Relaxed surfaces of NO2 (Pnma)

Miller indices refer to the conventional cell with roughly a = 9.4 Å, b = 5.2 Å, c = 6.1 Å. A slab's termination, or an adsorbate's site, needn't be the most stable one. Unless it was free, the lattice is the bulk crystal's, which may come from another functional.

A (001) slab (16 N and 32 O atoms), relaxed in r2SCAN+rVV10 with the first 24 atoms held:
48
Lattice="5.0973 0 0 0 9.4384 0 0 0 22.6816" pbc="T T F"
O 1.274 3.882 9.346
O 3.823 9.011 9.347
N 1.274 2.652 9.523
N 3.823 3.757 9.498
O 0.192 2.018 9.618
O 2.357 2.018 9.618
O 0.192 6.737 10.178
O 2.357 6.737 10.178
N 1.274 7.371 10.273
N 3.823 8.476 10.298
O 3.823 4.292 10.449
O 1.274 8.601 10.45
O 3.823 0.837 12.231
O 1.274 5.146 12.233
N 1.274 0.962 12.384
N 3.823 2.067 12.408
O 2.74 2.701 12.503
O 4.906 2.701 12.503
O 2.74 7.42 13.064
O 4.906 7.42 13.064
N 1.274 5.682 13.183
N 3.823 6.786 13.159
O 1.274 0.427 13.334
O 3.823 5.557 13.336
O 3.823 0.864 6.204
O 1.274 5.194 6.409
N 1.274 1.024 6.534
N 3.823 2.062 6.521
O 2.742 2.687 6.692
O 4.904 2.687 6.692
O 2.74 7.404 7.255
O 4.906 7.404 7.255
N 1.274 5.708 7.374
N 3.823 6.772 7.379
O 1.274 0.478 7.484
O 3.823 5.553 7.605
O 1.274 3.886 15.077
O 3.823 8.96 15.198
N 1.274 2.667 15.302
N 3.823 3.731 15.308
O 0.192 2.034 15.427
O 2.357 2.034 15.427
O 0.193 6.751 15.989
O 2.356 6.751 15.989
N 3.823 8.414 16.147
N 1.274 7.376 16.161
O 3.823 4.244 16.273
O 1.274 8.574 16.478

A (001) slab (16 N and 32 O atoms), relaxed in r2SCAN+rVV10 with the first 16 atoms held:
48
Lattice="5.0973 0 0 0 9.4384 0 0 0 25.5635" pbc="T T F"
O 1.274 0.427 10.447
O 3.823 5.557 10.449
O 1.274 3.882 12.229
O 3.823 9.011 12.231
N 1.274 2.652 12.406
N 3.823 3.757 12.382
O 0.192 2.018 12.502
O 2.357 2.018 12.502
O 0.192 6.737 13.062
O 2.357 6.737 13.062
N 1.274 7.371 13.157
N 3.823 8.476 13.182
O 3.823 4.292 13.332
O 1.274 8.601 13.334
O 3.823 0.837 15.115
O 1.274 5.146 15.117
O 3.823 8.822 6.362
O 0.197 6.707 7.208
O 2.352 6.707 7.208
N 1.274 7.354 7.321
N 3.823 8.298 7.329
O 1.274 8.574 7.52
O 3.823 0.864 9.116
O 1.274 5.107 9.324
N 1.274 0.972 9.499
N 3.823 2.063 9.46
O 2.741 2.674 9.644
O 4.905 2.674 9.644
O 2.739 7.411 10.126
O 4.907 7.411 10.126
N 3.823 6.78 10.239
N 1.274 5.651 10.268
N 1.274 0.932 15.295
N 3.823 2.061 15.324
O 2.739 2.692 15.437
O 4.907 2.692 15.437
O 2.741 7.393 15.92
O 4.905 7.393 15.92
N 1.274 5.691 16.065
N 3.823 6.783 16.104
O 1.274 0.388 16.239
O 3.823 5.584 16.447
O 1.274 3.855 18.044
N 1.274 2.635 18.243
N 3.823 3.579 18.235
O 0.197 1.988 18.355
O 2.352 1.988 18.355
O 3.823 4.102 19.201

A (101) slab (24 N and 48 O atoms), relaxed in r2SCAN+rVV10 with the first 30 atoms held:
72
Lattice="5.0973 0 0 0 11.063 0 0 0 27.5693" pbc="T T F"
O 3.823 10.723 10.784
O 0.192 8.349 11.262
O 2.357 8.349 11.262
O 2.74 3.693 11.384
O 4.906 3.693 11.384
N 3.823 3.202 11.796
O 1.274 1.32 11.861
O 3.823 6.122 12.307
N 1.274 2.272 12.393
O 3.823 2.245 12.588
N 3.823 6.161 13.397
O 2.74 10.438 13.367
O 4.906 10.438 13.367
O 1.274 6.348 13.462
N 3.823 9.847 13.617
N 1.274 5.206 13.952
O 3.823 8.706 14.107
O 0.192 4.616 14.202
O 2.357 4.616 14.202
N 1.274 8.892 14.172
O 1.274 1.745 14.981
N 3.823 1.718 15.176
O 1.274 8.931 15.263
O 3.823 2.671 15.708
N 1.274 0.788 15.774
O 0.192 0.297 16.186
O 2.357 0.297 16.186
O 2.74 6.704 16.307
O 4.906 6.704 16.307
O 1.274 4.33 16.785
O 2.742 0.597 6.426
O 4.904 0.597 6.426
O 1.274 9.36 6.814
N 3.823 0.127 6.872
O 3.823 3.02 7.363
N 1.274 10.296 7.382
O 3.823 10.282 7.717
O 2.741 7.45 8.424
O 4.905 7.45 8.424
N 3.823 3.073 8.456
O 1.274 3.329 8.494
N 3.823 6.84 8.608
N 1.274 2.195 8.993
O 3.823 5.649 8.98
N 1.274 5.919 9.176
O 0.194 1.601 9.252
O 2.355 1.601 9.252
O 1.274 9.8 10.059
O 1.274 5.941 10.269
N 3.823 9.766 10.26
N 1.274 8.843 10.85
N 3.823 6.21 16.719
N 1.274 5.288 17.309
O 3.823 9.113 17.3
O 3.823 5.254 17.51
O 2.743 2.389 18.317
O 4.903 2.389 18.317
N 3.823 9.135 18.393
N 3.823 1.795 18.576
O 1.274 9.404 18.589
N 1.274 8.214 18.962
O 3.823 0.661 19.075
N 1.274 0.917 19.114
O 0.192 7.603 19.145
O 2.356 7.603 19.145
O 1.274 4.771 19.852
O 1.274 0.971 20.206
N 3.823 4.757 20.187
N 1.274 3.863 20.697
O 3.823 5.693 20.755
O 0.194 3.393 21.143
O 2.355 3.393 21.143

A (201) slab (24 N and 48 O atoms), relaxed in r2SCAN+rVV10 with the first 24 atoms held:
72
Lattice="5.0973 0 0 0 14.9101 0 0 0 22.9369" pbc="T T F"
O 2.74 3.337 10.113
O 4.906 3.337 10.113
N 3.823 2.862 10.544
O 2.74 11.226 10.468
O 4.906 11.226 10.468
O 3.823 13.823 10.537
O 1.274 6.107 10.854
N 3.823 6.146 11.047
N 3.823 10.898 11.019
O 3.823 7.221 11.234
O 3.823 1.946 11.384
N 1.274 2.143 11.384
N 3.823 14.22 11.553
O 1.274 14.417 11.553
O 1.274 9.143 11.703
N 1.274 5.466 11.918
N 1.274 10.217 11.89
O 3.823 10.257 12.083
O 1.274 2.54 12.4
N 1.274 13.502 12.393
O 0.192 5.138 12.469
O 2.357 5.138 12.469
O 0.192 13.027 12.824
O 2.357 13.027 12.824
O 2.744 13.887 6.444
O 4.902 13.887 6.444
O 2.743 6.677 6.817
O 4.903 6.677 6.817
N 3.823 13.331 6.768
O 3.823 9.286 6.896
O 1.274 1.712 7.203
N 3.823 1.606 7.446
N 3.823 6.368 7.387
O 3.823 12.261 7.408
N 1.274 12.643 7.534
O 3.823 2.695 7.583
N 3.823 9.685 7.913
O 1.274 9.938 7.876
O 1.274 4.657 7.965
N 1.274 1.061 8.248
N 1.274 5.732 8.173
O 3.823 5.765 8.471
O 1.274 12.957 8.584
N 1.274 9.023 8.709
O 0.195 0.715 8.807
O 2.354 0.715 8.807
O 0.194 8.542 9.144
O 2.355 8.542 9.144
O 2.742 7.822 13.792
O 4.904 7.822 13.792
O 2.744 0.739 14.13
O 4.902 0.739 14.13
N 3.823 7.341 14.228
O 3.823 3.407 14.353
O 1.274 10.599 14.466
N 3.823 0.393 14.689
N 3.823 10.631 14.763
N 1.274 6.679 15.024
O 3.823 11.707 14.972
O 3.823 6.426 15.061
N 3.823 3.721 15.403
O 1.274 13.668 15.354
O 1.274 4.102 15.529
N 1.274 9.995 15.549
N 1.274 14.757 15.491
O 3.823 14.652 15.734
O 1.274 7.078 16.041
O 0.194 9.687 16.12
O 2.354 9.687 16.12
N 1.274 3.033 16.169
O 0.196 2.477 16.493
O 2.353 2.477 16.493

A (102) slab (32 N and 64 O atoms), relaxed in r2SCAN+rVV10 with the first 40 atoms held:
96
Lattice="5.0973 0 0 0 19.7393 0 0 0 26.3908" pbc="T T F"
N 3.823 18.578 10.756
N 3.823 5.585 10.9
N 1.274 17.529 11.102
N 1.274 4.535 11.246
O 2.74 14.48 11.323
O 4.906 14.48 11.323
O 3.823 17.454 11.284
N 3.823 13.846 11.417
O 0.192 3.957 11.523
O 2.357 3.957 11.523
O 3.823 12.618 11.608
O 3.823 6.375 11.652
N 1.274 12.782 11.717
O 3.823 1.54 11.979
O 1.274 12.548 12.782
N 3.823 1.306 13.044
O 1.274 7.713 13.109
O 1.274 1.47 13.154
O 2.74 10.131 13.239
O 4.906 10.131 13.239
N 1.274 0.242 13.344
O 0.192 19.347 13.438
O 2.357 19.347 13.438
N 3.823 9.552 13.515
O 1.274 16.373 13.477
N 3.823 16.298 13.659
N 1.274 8.503 13.861
O 3.823 8.428 14.044
N 1.274 15.249 14.006
O 2.74 5.454 14.082
O 4.906 5.454 14.082
N 3.823 4.82 14.177
O 0.192 14.67 14.282
O 2.357 14.67 14.282
O 3.823 3.592 14.367
O 3.823 17.088 14.412
N 1.274 3.756 14.476
O 3.823 12.253 14.739
O 1.274 3.522 15.542
N 3.823 12.019 15.804
O 3.823 19.339 6.416
O 1.274 6.065 7.496
N 3.823 19.149 7.499
O 1.274 19.483 7.599
O 2.742 8.393 7.67
O 4.904 8.393 7.67
N 1.274 18.261 7.791
O 0.197 17.611 7.886
O 2.352 17.611 7.886
N 3.823 7.826 7.984
N 1.274 6.838 8.271
N 3.823 3.14 8.539
O 2.742 3.78 8.538
O 4.904 3.78 8.538
O 3.823 1.894 8.553
O 3.823 6.736 8.573
N 1.274 2.117 8.878
O 3.823 10.525 9.203
O 1.274 1.867 9.942
N 3.823 10.29 10.271
O 1.274 10.521 10.361
O 1.274 16.732 10.359
O 2.74 19.156 10.473
O 4.906 19.156 10.473
O 0.194 8.657 10.649
O 2.355 8.657 10.649
N 1.274 9.296 10.552
O 1.274 5.658 10.714
O 1.274 18.534 15.937
O 2.743 1.133 15.985
O 4.903 1.133 15.985
O 1.274 12.225 16.077
O 1.274 7.354 16.177
O 0.192 10.344 16.192
O 2.356 10.344 16.192
N 1.274 10.978 16.158
N 3.823 0.615 16.362
N 3.823 7.236 16.477
N 1.274 19.354 16.663
N 1.274 6.26 16.76
O 2.743 16.22 16.907
O 4.903 16.22 16.907
N 3.823 15.575 16.989
O 0.194 5.691 17.073
O 2.355 5.691 17.073
O 3.823 19.338 17.083
O 3.823 14.348 17.151
N 1.274 14.578 17.226
O 3.823 8.012 17.25
O 1.274 14.308 18.286
O 1.274 18.107 19.079
N 3.823 17.911 19.352
N 1.274 16.99 19.611
O 0.196 16.401 19.899
O 2.352 16.401 19.899
O 3.823 18.674 20.142

A (301) slab (32 N and 64 O atoms), relaxed in r2SCAN+rVV10 with the first 52 atoms held:
96
Lattice="5.0973 0 0 0 19.7191 0 0 0 27.89" pbc="T T F"
N 3.823 17.915 11.146
O 3.823 19.006 11.131
O 1.274 1.263 11.235
N 1.274 2.353 11.22
N 3.823 14.594 11.26
O 3.823 2.427 11.402
O 0.192 5.287 11.617
O 2.357 5.287 11.617
O 3.823 10.713 11.985
N 1.274 17.408 12.127
N 1.274 14.044 12.218
O 3.823 13.85 12.255
O 2.74 8.148 12.398
O 4.906 8.148 12.398
O 0.192 17.188 12.73
O 2.357 17.188 12.73
N 3.823 11.292 12.91
O 1.274 11.485 12.873
N 3.823 7.928 13
O 1.274 14.623 13.143
O 2.74 0.33 13.511
O 4.906 0.33 13.511
O 1.274 3.189 13.725
N 3.823 3.263 13.908
O 3.823 4.354 13.893
N 1.274 10.741 13.868
O 1.274 6.33 13.997
N 1.274 7.42 13.982
N 3.823 19.662 14.022
O 3.823 7.495 14.165
O 0.192 10.354 14.379
O 2.357 10.354 14.379
O 3.823 15.78 14.747
N 1.274 2.756 14.89
O 3.823 18.918 15.017
N 1.274 19.111 14.98
O 2.74 13.215 15.16
O 4.906 13.215 15.16
O 0.192 2.536 15.492
O 2.357 2.536 15.492
O 1.274 16.552 15.635
N 3.823 16.359 15.672
N 3.823 12.995 15.763
O 1.274 19.69 15.905
O 2.74 5.397 16.273
O 4.906 5.397 16.273
O 1.274 8.256 16.488
N 1.274 15.808 16.63
N 3.823 8.331 16.67
O 3.823 9.421 16.655
N 1.274 12.488 16.744
O 1.274 11.397 16.759
O 3.823 0.501 6.473
O 2.742 17.623 6.887
O 4.904 17.623 6.887
O 1.274 1.388 7.277
N 3.823 1.101 7.391
N 3.823 17.45 7.511
N 1.274 0.643 8.258
O 1.274 15.848 8.403
N 1.274 16.943 8.408
O 3.823 17.106 8.703
O 0.195 0.243 8.781
O 2.354 0.243 8.781
O 3.823 5.618 9.299
O 2.741 3.067 9.63
O 4.905 3.067 9.63
O 1.274 6.433 10.117
N 3.823 2.851 10.233
N 3.823 6.187 10.235
O 2.74 14.98 10.755
O 4.906 14.98 10.755
O 1.274 17.841 10.964
N 1.274 5.685 11.096
N 3.823 4.999 16.794
O 3.823 12.562 16.926
O 0.191 15.423 17.135
O 2.358 15.423 17.135
N 1.274 4.497 17.655
N 1.274 7.833 17.657
O 3.823 4.251 17.773
O 0.192 7.617 18.26
O 2.357 7.617 18.26
O 1.274 5.066 18.591
O 2.744 10.441 19.109
O 4.902 10.441 19.109
O 1.274 13.297 19.187
N 3.823 13.46 19.482
O 3.823 14.555 19.487
N 3.823 10.041 19.632
N 1.274 12.952 20.379
N 1.274 9.583 20.499
O 3.823 9.296 20.613
O 0.194 12.78 21.003
O 2.355 12.78 21.003
O 1.274 10.183 21.417

A (111) slab (32 N and 64 O atoms), relaxed in r2SCAN+rVV10 with the first 36 atoms held:
96
Lattice="7.7 0 0 3.3744 10.1823 0 0 0 26.854" pbc="T T F"
N 6.426 5.089 11.05
N 8.695 8.964 11.111
O 5.546 3.035 11.489
O 2.463 6.414 11.479
O 0.775 1.704 11.632
O 7.907 8.095 11.567
O 1.696 3.669 11.746
O 8.827 10.06 11.681
O 7.139 5.349 11.834
O 4.057 8.728 11.823
N 8.607 2.8 12.202
N 3.176 6.675 12.263
N 4.758 3.342 12.421
O 4.625 4.526 12.774
O 6.313 9.997 12.929
O 4.112 2.426 12.994
O 7.962 3.06 13.25
N 7.026 9.265 13.311
N 6.902 1.065 13.543
O 5.966 7.271 13.604
O 7.614 0.333 13.925
O 9.816 7.904 13.86
O 9.303 5.804 14.08
N 9.17 6.988 14.433
N 3.052 3.656 14.591
N 5.32 7.53 14.652
O 2.171 1.602 15.031
O 6.789 4.981 15.02
O 4.532 6.662 15.108
O 5.1 0.271 15.173
O 5.453 8.626 15.222
O 6.021 2.235 15.287
O 3.764 3.916 15.375
O 8.382 7.295 15.365
N 5.233 1.367 15.743
N 7.501 5.241 15.804
O 4.871 9.93 6.441
O 5.43 0.615 6.727
O 6.656 3.057 6.739
N 5.563 3.162 6.681
O 8.301 8.702 6.946
N 8.143 9.912 7.261
N 0.981 0.166 7.466
O 9.001 4.451 7.83
O 4.85 5.086 7.767
N 9.613 6.731 7.762
O 1.174 1.308 7.918
O 5.874 7.843 7.898
O 3.906 0.011 8.146
O 3.557 9.552 8.11
O 2.88 6.977 8.202
O 4.712 3.047 8.492
N 6.756 8.155 8.47
N 4.392 4.28 8.606
N 8.285 4.773 8.785
O 8.326 5.964 9.239
O 7.51 3.96 9.328
O 6.456 1.188 9.367
O 3.651 4.617 9.525
N 7.17 0.428 9.711
N 2.246 2.204 10.025
O 9.338 8.693 10.064
O 3.16 1.652 10.234
O 5.575 9.321 10.4
O 4.973 7.238 10.53
N 4.879 8.422 10.908
N 1.349 1.909 15.946
O 1.255 3.092 16.324
O 0.653 1.009 16.454
O 3.068 8.679 16.62
O 4.59 1.637 16.79
N 3.982 8.126 16.829
N 6.757 9.902 17.143
O 2.577 5.714 17.329
O 6.418 6.37 17.526
O 7.472 9.142 17.487
O 5.602 4.366 17.615
N 5.643 5.557 18.069
N 9.536 6.05 18.248
N 7.171 2.175 18.384
O 9.216 7.283 18.362
O 6.647 0.137 18.708
O 2.671 0.778 18.744
O 3.348 3.353 18.652
O 5.053 9.022 18.936
O 8.054 2.488 18.956
O 4.927 5.879 19.024
N 4.315 3.599 19.092
O 9.077 5.244 19.087
N 5.247 10.165 19.388
N 5.785 0.418 19.593
O 5.627 1.628 19.908
O 7.272 7.273 20.115
O 8.498 9.715 20.127
N 8.365 7.168 20.173
O 1.356 0.4 20.413
